Relaxed surfaces of La2Sn2O7 (Fd-3m)

Miller indices refer to the conventional cell with roughly a = 10.7 Å. A slab's termination, or an adsorbate's site, needn't be the most stable one. Unless it was free, the lattice is the bulk crystal's, which may come from another functional.

A (211) slab (20 La, 70 O and 20 Sn atoms), relaxed in r2SCAN+rVV10 with the first 40 atoms held:
110
Lattice="7.5658 0 0 0 18.5323 0 0 0 26.5603" pbc="T T F"
O 4.123 8.772 11.292
O 7.226 8.772 11.292
O 4.123 13.405 11.292
O 7.226 13.405 11.292
O 1.891 1.05 11.795
O 1.891 14.949 11.795
O 5.674 0.772 12.188
Sn 1.891 3.089 12.188
La 5.674 3.089 12.188
O 5.674 5.405 12.188
La 1.891 12.355 12.188
Sn 5.674 12.355 12.188
O 1.891 5.127 12.581
O 1.891 9.761 12.581
O 4.123 11.305 13.084
O 7.226 11.305 13.084
O 4.123 15.938 13.084
O 7.226 15.938 13.084
La 0 0 13.28
La 3.783 0 13.28
Sn 0 9.266 13.28
Sn 3.783 9.266 13.28
O 0.34 2.594 13.477
O 3.443 2.594 13.477
O 0.34 7.227 13.477
O 3.443 7.227 13.477
O 5.674 8.772 13.979
O 5.674 13.405 13.979
Sn 1.891 6.177 14.372
La 5.674 6.177 14.372
O 1.891 13.127 14.372
La 1.891 15.444 14.372
Sn 5.674 15.444 14.372
O 1.891 17.76 14.372
O 5.674 3.583 14.765
O 5.674 17.482 14.765
O 0.34 5.127 15.268
O 3.443 5.127 15.268
O 0.34 9.761 15.268
O 3.443 9.761 15.268
O 5.674 13.233 7.71
Sn 5.674 6.004 7.938
La 5.674 15.361 8.077
O 1.891 3.204 8.23
O 1.891 17.262 8.426
O 4.155 4.963 8.704
O 7.193 4.963 8.704
O 4.031 9.937 8.835
O 7.318 9.937 8.835
La 3.919 12.333 9.014
La 7.429 12.333 9.014
Sn 0.111 3.041 9.07
Sn 3.672 3.041 9.07
O 0.052 14.835 9.089
O 3.731 14.835 9.089
O 0.231 1.037 9.277
O 3.552 1.037 9.277
O 5.674 2.557 9.442
O 5.674 7.241 9.55
La 1.891 9.303 9.948
Sn 5.674 9.321 9.93
O 1.891 11.735 9.918
La 5.674 0.035 9.977
Sn 1.891 18.49 9.983
O 1.891 7.044 10.065
O 5.674 11.368 10.416
O 5.674 16.093 10.458
O 0.313 3.593 10.982
O 3.47 3.593 10.982
O 0.337 17.5 10.998
O 3.445 17.5 10.998
La 0.045 6.256 11.052
La 3.738 6.256 11.052
Sn 0.015 15.451 11.066
Sn 3.768 15.451 11.066
Sn 0.061 3.142 15.417
Sn 3.722 3.142 15.417
La 0.054 12.235 15.575
La 3.729 12.235 15.575
O 4.095 14.943 15.6
O 7.253 14.943 15.6
O 4.241 1.191 15.958
O 7.108 1.191 15.958
O 1.891 2.437 15.962
O 1.891 7.21 16.138
La 5.674 9.188 16.541
O 5.674 6.849 16.625
Sn 5.674 18.341 16.637
La 1.891 0.105 16.672
Sn 1.891 9.297 16.657
O 1.891 11.342 16.762
O 5.674 11.598 16.9
O 1.891 15.905 17.195
O 3.983 17.417 17.27
O 7.366 17.417 17.27
O 4.163 3.694 17.444
O 7.186 3.694 17.444
Sn 3.837 15.427 17.509
Sn 7.512 15.427 17.509
La 0.178 6.266 17.635
La 3.605 6.266 17.635
O 0.209 8.686 17.727
O 3.574 8.686 17.727
Sn 5.674 2.547 17.756
O 0.068 13.512 18.011
O 3.715 13.512 18.011
O 5.674 15.291 18.412
O 5.674 0.806 18.497
La 5.674 12.822 18.792
O 1.891 5.809 18.86

A (211) slab (20 La, 70 O and 20 Sn atoms), relaxed in r2SCAN+rVV10:
110
Lattice="7.5658 0 0 0 18.5323 0 0 0 26.5603" pbc="T T F"
O 0.258 6.342 7.688
Sn 3.763 8.935 7.7
O 3.348 6.908 7.898
La 4.014 0.24 7.995
O 5.263 16.828 8.17
O 1.389 2.967 8.254
O 2.696 2.308 8.353
La 5.774 6.053 8.567
O 5.542 8.395 8.553
O 5.664 13.278 8.679
Sn 1.8 6.053 8.841
O 2.339 17.699 8.757
O 1.884 13.266 8.958
Sn 5.591 15.171 9.122
La 1.871 15.47 9.206
O 5.683 3.395 9.26
O 3.386 9.831 9.683
O 3.333 5.008 9.779
O 0.291 9.976 9.86
Sn 0.06 2.996 10
Sn 3.786 3.068 10.049
O 0.388 5.004 9.978
La 0.037 12.242 9.972
La 3.703 12.288 10.022
O 4.255 0.966 10.174
O 7.2 0.974 10.24
O 3.98 14.996 10.249
O 7.261 15.228 10.173
O 1.83 7.244 10.545
La 5.744 9.168 10.696
O 1.936 2.452 10.892
O 5.683 6.787 10.876
La 1.843 0.038 11.029
Sn 1.852 9.278 10.975
O 5.635 11.548 11.089
Sn 5.722 0.089 11.316
O 1.943 11.292 11.541
O 1.878 15.938 11.591
O 4.174 17.446 11.921
O 4.15 3.532 11.99
O 7.228 3.453 11.988
La 3.749 6.184 11.989
O 7.237 17.477 11.992
La 0.003 6.137 12.059
O 0.34 8.701 12.314
O 3.417 8.704 12.283
O 0.343 13.418 12.333
Sn 3.767 15.46 12.342
Sn 7.559 15.459 12.322
O 3.43 13.423 12.383
O 5.67 14.921 12.807
O 5.646 1.032 13.052
O 1.919 0.708 13.277
La 1.893 3.089 13.28
Sn 5.693 3.089 13.28
O 1.919 5.47 13.283
Sn 1.886 12.355 13.28
La 5.66 12.355 13.28
O 5.646 5.145 13.509
O 5.67 9.789 13.753
Sn 3.767 9.25 14.219
Sn 7.559 9.251 14.238
O 0.343 11.292 14.228
O 3.43 11.286 14.177
O 0.34 16.009 14.246
O 3.417 16.006 14.277
La 0.003 0.04 14.501
O 4.15 2.645 14.57
O 7.228 2.724 14.572
O 7.237 7.233 14.568
O 4.174 7.263 14.64
La 3.749 18.526 14.571
O 1.878 8.772 14.969
O 1.943 13.417 15.019
Sn 5.722 6.089 15.245
La 1.843 6.14 15.531
O 5.635 13.162 15.471
Sn 1.852 15.432 15.586
O 1.936 3.726 15.669
O 5.683 17.923 15.685
La 5.744 15.542 15.864
O 1.83 17.466 16.015
O 7.2 5.203 16.32
O 3.98 9.714 16.311
O 4.255 5.211 16.386
O 7.261 9.482 16.387
Sn 3.786 3.109 16.511
La 3.703 12.422 16.538
O 0.388 1.173 16.582
Sn 0.06 3.181 16.56
La 0.037 12.468 16.588
O 0.291 14.733 16.7
O 3.333 1.169 16.781
O 3.386 14.879 16.878
O 5.683 2.782 17.3
La 1.871 9.239 17.354
Sn 5.591 9.539 17.438
O 1.884 11.444 17.602
Sn 1.8 0.125 17.719
O 2.339 7.011 17.803
O 5.664 11.431 17.881
La 5.774 0.124 17.993
O 5.542 16.315 18.007
O 2.696 3.87 18.208
O 1.389 3.211 18.307
O 5.263 7.881 18.391
La 4.014 5.938 18.566
O 3.348 17.801 18.662
Sn 3.763 15.775 18.86
O 0.258 18.368 18.873

A (211) slab (32 La, 112 O and 32 Sn atoms), relaxed in r2SCAN+rVV10 with the first 62 atoms held:
176
Lattice="7.5658 0 0 0 18.5323 0 0 0 33.1124" pbc="T T F"
O 0.34 2.594 13.477
O 3.443 2.594 13.477
O 0.34 7.227 13.477
O 3.443 7.227 13.477
O 5.674 8.772 13.979
O 5.674 13.405 13.979
Sn 1.891 6.177 14.372
La 5.674 6.177 14.372
O 1.891 13.127 14.372
La 1.891 15.444 14.372
Sn 5.674 15.444 14.372
O 1.891 17.76 14.372
O 5.674 3.583 14.765
O 5.674 17.482 14.765
O 0.34 5.127 15.268
O 3.443 5.127 15.268
O 0.34 9.761 15.268
O 3.443 9.761 15.268
Sn 0 3.089 15.464
Sn 3.783 3.089 15.464
La 0 12.355 15.464
La 3.783 12.355 15.464
O 4.123 1.05 15.661
O 7.226 1.05 15.661
O 4.123 14.949 15.661
O 7.226 14.949 15.661
O 1.891 2.594 16.163
O 1.891 7.227 16.163
La 1.891 0 16.556
Sn 5.674 0 16.556
O 5.674 6.95 16.556
Sn 1.891 9.266 16.556
La 5.674 9.266 16.556
O 5.674 11.583 16.556
O 1.891 11.305 16.949
O 1.891 15.938 16.949
O 4.123 3.583 17.452
O 7.226 3.583 17.452
O 4.123 17.482 17.452
O 7.226 17.482 17.452
La 0 6.177 17.648
La 3.783 6.177 17.648
Sn 0 15.444 17.648
Sn 3.783 15.444 17.648
O 0.34 8.772 17.845
O 3.443 8.772 17.845
O 0.34 13.405 17.845
O 3.443 13.405 17.845
O 5.674 1.05 18.347
O 5.674 14.949 18.347
O 1.891 0.772 18.74
La 1.891 3.089 18.74
Sn 5.674 3.089 18.74
O 1.891 5.405 18.74
Sn 1.891 12.355 18.74
La 5.674 12.355 18.74
O 5.674 5.127 19.133
O 5.674 9.761 19.133
O 0.34 11.305 19.636
O 3.443 11.305 19.636
O 0.34 15.938 19.636
O 3.443 15.938 19.636
O 5.674 13.215 7.713
Sn 5.674 5.989 7.957
La 5.674 15.345 8.073
O 1.891 3.236 8.231
O 1.891 17.294 8.365
O 4.138 4.984 8.704
O 7.211 4.984 8.704
O 4.026 9.941 8.844
O 7.323 9.941 8.844
La 3.929 12.338 9.042
La 7.42 12.338 9.042
Sn 0.118 3.05 9.08
Sn 3.665 3.05 9.08
O 0.042 14.795 9.09
O 3.741 14.795 9.09
O 0.243 1.047 9.246
O 3.54 1.047 9.246
O 5.674 2.572 9.36
O 5.674 7.254 9.522
La 5.674 0.05 9.894
La 1.891 9.301 9.921
Sn 5.674 9.333 9.928
O 1.891 11.733 9.924
Sn 1.891 18.496 9.952
O 1.891 7.056 10.062
O 5.674 16.075 10.449
O 5.674 11.376 10.46
O 0.347 17.477 10.934
O 3.436 17.477 10.934
O 0.314 3.604 10.992
O 3.469 3.604 10.992
La 0.05 6.251 11.05
La 3.733 6.251 11.05
Sn 0.012 15.442 11.058
Sn 3.771 15.442 11.058
O 4.191 8.748 11.3
O 7.157 8.748 11.3
O 4.125 13.407 11.368
O 7.224 13.407 11.368
O 1.891 14.944 11.742
O 1.891 1.061 11.777
O 5.674 0.776 12.023
Sn 1.891 3.092 12.242
La 5.674 3.132 12.245
O 5.674 5.419 12.165
La 1.891 12.343 12.177
Sn 5.674 12.36 12.252
O 1.891 9.759 12.53
O 1.891 5.126 12.593
O 4.118 11.3 13.106
O 7.231 11.3 13.106
O 4.115 15.926 13.082
O 7.234 15.926 13.082
La 0.002 18.501 13.206
La 3.781 18.501 13.206
Sn 3.788 9.257 13.261
Sn 7.56 9.257 13.261
Sn 0.002 9.276 19.827
Sn 3.781 9.276 19.827
La 3.798 18.516 19.831
La 7.55 18.516 19.831
O 4.106 2.525 20.011
O 7.243 2.525 20.011
O 4.111 7.226 19.988
O 7.238 7.226 19.988
O 1.891 8.748 20.538
O 1.891 13.388 20.52
La 1.891 6.208 20.947
Sn 5.674 6.239 20.866
Sn 1.891 15.383 20.851
La 5.674 15.422 20.896
O 5.674 13.155 20.968
O 5.674 17.874 21.161
O 1.891 3.584 21.301
O 1.891 17.488 21.317
O 4.158 5.151 21.76
O 7.191 5.151 21.76
O 4.121 9.727 21.789
O 7.228 9.727 21.789
Sn 3.854 3.169 21.947
Sn 7.495 3.169 21.947
La 3.845 12.209 22.149
La 7.504 12.209 22.149
O 0.313 14.935 22.107
O 3.47 14.935 22.107
O 5.674 2.459 22.486
O 0.501 1.247 22.582
O 3.282 1.247 22.582
O 5.674 7.214 22.662
La 1.891 9.175 23.114
O 1.891 6.837 23.175
Sn 5.674 9.273 23.196
Sn 1.891 18.302 23.214
La 5.674 0.15 23.315
O 5.674 11.314 23.305
O 1.891 11.58 23.456
O 5.674 15.853 23.724
O 0.193 17.397 23.831
O 3.59 17.397 23.831
O 0.404 3.717 23.943
O 3.379 3.717 23.943
Sn 0.054 15.406 24.022
Sn 3.729 15.406 24.022
Sn 1.891 2.489 24.162
La 3.966 6.235 24.171
La 7.383 6.235 24.171
O 3.988 8.674 24.266
O 7.361 8.674 24.266
O 3.84 13.486 24.52
O 7.508 13.486 24.52
O 1.891 15.27 24.927
O 1.891 0.802 25.045
La 1.891 12.817 25.34
O 5.674 5.799 25.402

A (211) slab (32 La, 112 O and 32 Sn atoms), relaxed in r2SCAN+rVV10 with the first 60 atoms held:
176
Lattice="7.5658 0 0 0 18.5323 0 0 0 33.1124" pbc="T T F"
O 5.674 5.127 13.673
O 5.674 9.761 13.673
O 0.34 11.305 14.176
O 3.443 11.305 14.176
O 0.34 15.938 14.176
O 3.443 15.938 14.176
La 0 0 14.372
La 3.783 0 14.372
Sn 0 9.266 14.372
Sn 3.783 9.266 14.372
O 4.123 2.594 14.569
O 7.226 2.594 14.569
O 4.123 7.227 14.569
O 7.226 7.227 14.569
O 1.891 8.772 15.071
O 1.891 13.405 15.071
La 1.891 6.177 15.464
Sn 5.674 6.177 15.464
O 5.674 13.127 15.464
Sn 1.891 15.444 15.464
La 5.674 15.444 15.464
O 5.674 17.76 15.464
O 1.891 3.583 15.857
O 1.891 17.482 15.857
O 4.123 5.127 16.36
O 7.226 5.127 16.36
O 4.123 9.761 16.36
O 7.226 9.761 16.36
Sn 0 3.089 16.556
Sn 3.783 3.089 16.556
La 0 12.355 16.556
La 3.783 12.355 16.556
O 0.34 1.05 16.753
O 3.443 1.05 16.753
O 0.34 14.949 16.753
O 3.443 14.949 16.753
O 5.674 2.594 17.255
O 5.674 7.227 17.255
Sn 1.891 0 17.648
La 5.674 0 17.648
O 1.891 6.95 17.648
La 1.891 9.266 17.648
Sn 5.674 9.266 17.648
O 1.891 11.583 17.648
O 5.674 11.305 18.041
O 5.674 15.938 18.041
O 0.34 3.583 18.544
O 3.443 3.583 18.544
O 0.34 17.482 18.544
O 3.443 17.482 18.544
La 0 6.177 18.74
La 3.783 6.177 18.74
Sn 0 15.444 18.74
Sn 3.783 15.444 18.74
O 4.123 8.772 18.937
O 7.226 8.772 18.937
O 4.123 13.405 18.937
O 7.226 13.405 18.937
O 1.891 1.05 19.439
O 1.891 14.949 19.439
O 0.264 6.385 7.753
Sn 3.79 8.973 7.777
La 4.03 0.271 7.962
O 3.344 6.964 7.964
O 5.282 16.845 8.127
O 1.36 2.931 8.277
O 2.671 2.285 8.4
La 5.775 6.096 8.633
O 5.555 8.424 8.649
O 5.681 13.266 8.611
O 2.362 17.687 8.691
Sn 1.8 6.104 8.919
O 1.89 13.261 8.911
Sn 5.599 15.157 9.028
La 1.872 15.456 9.127
O 5.678 3.398 9.283
O 3.381 9.832 9.746
O 3.336 5.028 9.796
O 0.298 9.954 9.927
La 0.055 12.19 9.929
Sn 0.05 3.037 10.028
O 0.379 5.03 10.031
La 3.698 12.251 9.981
Sn 3.78 3.102 10.072
O 7.253 15.25 10.111
O 4.245 0.971 10.152
O 7.205 0.985 10.204
O 3.999 14.987 10.179
O 1.841 7.248 10.638
La 5.746 9.165 10.825
La 1.83 0.063 10.921
O 1.931 2.468 10.92
O 5.675 6.787 10.944
Sn 1.859 9.278 11.077
O 5.641 11.57 11.052
Sn 5.729 0.1 11.26
O 1.955 11.327 11.528
O 1.884 15.945 11.51
O 4.193 17.439 11.886
O 7.219 3.443 12.025
O 4.144 3.544 12.017
O 7.23 17.471 11.972
La 3.763 6.232 12.105
La 7.537 6.166 12.168
Sn 0.002 15.435 12.225
Sn 3.776 15.436 12.228
O 0.35 13.419 12.292
O 0.358 8.725 12.406
O 3.411 8.75 12.373
O 3.439 13.424 12.365
O 5.678 14.951 12.828
O 5.649 1.041 12.998
O 1.897 0.669 13.194
La 5.666 12.239 13.245
La 1.888 3.07 13.292
Sn 5.677 3.124 13.319
O 1.907 5.388 13.273
Sn 1.891 12.356 13.28
O 5.69 0.789 19.839
Sn 1.894 3.054 19.793
La 5.671 3.107 19.82
Sn 5.674 12.353 19.832
O 5.68 5.508 19.918
La 1.883 12.47 19.868
O 1.866 5.136 20.114
O 1.895 9.758 20.284
O 7.222 11.286 20.747
O 4.14 15.985 20.707
O 7.194 15.96 20.739
O 4.133 11.291 20.82
La 3.754 0.012 20.945
Sn 3.785 9.275 20.888
Sn 7.559 9.274 20.884
La 7.546 18.478 21.008
O 0.361 2.633 21.095
O 3.436 2.734 21.087
O 3.447 7.239 21.14
O 0.41 7.27 21.227
O 5.667 8.765 21.602
O 5.738 13.383 21.584
Sn 1.946 6.078 21.852
Sn 5.642 15.431 22.035
O 1.858 13.14 22.061
O 5.714 3.71 22.192
La 5.613 6.114 22.192
O 1.892 17.922 22.168
La 1.963 15.545 22.288
O 5.624 17.462 22.474
O 3.422 5.192 22.908
O 0.216 9.723 22.934
Sn 7.563 3.075 23.04
O 0.463 5.207 22.961
O 3.47 9.46 23.001
O 4.162 1.148 23.082
Sn 3.833 3.141 23.085
La 7.481 12.459 23.131
La 3.838 12.52 23.184
O 4.081 14.755 23.186
O 7.119 1.15 23.316
O 7.164 14.878 23.366
O 1.895 2.78 23.829
La 5.655 9.254 23.985
Sn 1.817 9.553 24.085
Sn 5.583 0.073 24.194
O 5.673 11.449 24.201
O 6.145 7.022 24.422
La 1.993 0.081 24.48
O 1.898 11.443 24.501
O 1.772 16.286 24.463
O 6.454 3.893 24.713
O 5.143 3.247 24.836
O 1.499 7.865 24.986
O 7.127 17.746 25.148
La 0.248 5.906 25.15
Sn 0.007 15.736 25.336
O 4.047 18.325 25.359
